Relaxed point defects in HfGeO4 (I41/a)

Each is one defect in a periodic cell, named by the atoms that it adds and removes. Nearby atoms may have rearranged, and its site needn't be the most stable one. Unless it was free, the lattice is the bulk crystal's, which may come from another functional.

Sb in place of one Ge atom (Ge15Hf16O64Sb, charge -1), loosely relaxed in r2SCAN:
96
Lattice="-9.7083 0 0 0 -9.7083 0 -4.8542 -4.8542 10.5216" pbc="T T T"
O -6 -6.931 0.434
O -1.148 -6.931 0.445
O -3.749 -5.212 0.435
O -5.959 -2.07 0.435
O -8.559 -0.351 0.445
O -3.707 -0.351 0.435
O -8.612 -5.227 0.468
O -1.094 -2.055 0.468
Hf -9.707 -8.495 1.335
Hf -4.854 -8.494 1.314
Ge -7.296 -6.083 1.322
Ge -2.441 -6.052 1.306
Hf -9.707 -3.641 1.314
Hf -4.853 -3.641 1.293
Ge -7.266 -1.23 1.307
Ge -2.41 -1.2 1.322
O -6.417 -9.643 2.195
O -1.57 -9.6 2.194
O -8.136 -7.391 2.193
O -3.289 -7.348 2.194
O -6.418 -4.789 2.183
O -1.586 -4.736 2.161
O -8.122 -2.545 2.161
O -3.289 -2.492 2.183
O -3.982 -9.606 3.034
O -5.725 -7.383 3.033
O -8.853 -9.629 3.058
O -10.561 -7.359 3.056
O -8.857 -4.78 3.074
O -4.002 -4.736 3.056
O -10.559 -2.502 3.073
O -5.705 -2.545 3.055
Ge -4.796 -10.949 3.875
Ge -4.911 -6.04 3.874
Hf -7.295 -3.649 3.931
Hf -2.412 -3.632 3.931
Ge -9.704 -10.914 3.964
Hf -7.249 -8.552 3.954
Hf -2.457 -8.437 3.954
Ge -9.713 -6.076 3.966
O -8.397 -11.818 4.781
O -3.517 -11.782 4.784
O -6.021 -10.089 4.804
O -10.981 -10.023 4.843
O -8.434 -6.966 4.844
O -3.687 -6.901 4.805
O -11.018 -5.169 4.781
O -6.189 -5.208 4.785
O -8.154 -9.482 5.578
O -11.259 -7.504 5.574
O -3.524 -9.355 5.719
O -6.181 -7.633 5.719
O -8.416 -4.501 5.702
O -3.542 -4.455 5.696
O -10.999 -2.781 5.702
O -6.165 -2.827 5.696
Hf -7.228 -10.953 6.548
Ge -4.854 -8.495 6.545
Hf -12.187 -6.038 6.547
Hf -12.166 -10.974 6.604
Sb -9.709 -8.494 6.575
Hf -7.25 -6.016 6.603
Ge -9.707 -3.641 6.606
Ge -4.853 -3.641 6.576
O -8.846 -12.021 7.432
O -5.712 -9.788 7.448
O -3.994 -7.203 7.448
O -10.569 -4.97 7.431
O -4.038 -12.04 7.455
O -5.668 -4.951 7.455
O -10.695 -10.049 7.573
O -8.717 -6.945 7.576
O -11.302 -12.181 8.346
O -8.18 -9.768 8.307
O -11.236 -7.223 8.306
O -8.115 -4.808 8.345
O -6.42 -12.014 8.366
O -13.032 -9.806 8.369
O -6.383 -7.185 8.37
O -12.994 -4.978 8.365
Hf -9.765 -10.954 9.197
Hf -4.862 -10.907 9.219
Ge -12.127 -8.5 9.186
Ge -7.29 -8.49 9.185
Hf -4.845 -6.083 9.22
Hf -9.651 -6.037 9.197
Ge -12.163 -13.406 9.276
Ge -7.253 -13.293 9.275
O -10.82 -14.221 10.117
O -5.95 -14.201 10.094
O -13.466 -12.498 10.095
O -8.596 -12.478 10.116
O -10.843 -9.349 10.092
O -5.992 -9.345 10.076
O -13.423 -7.644 10.077
O -8.572 -7.64 10.094
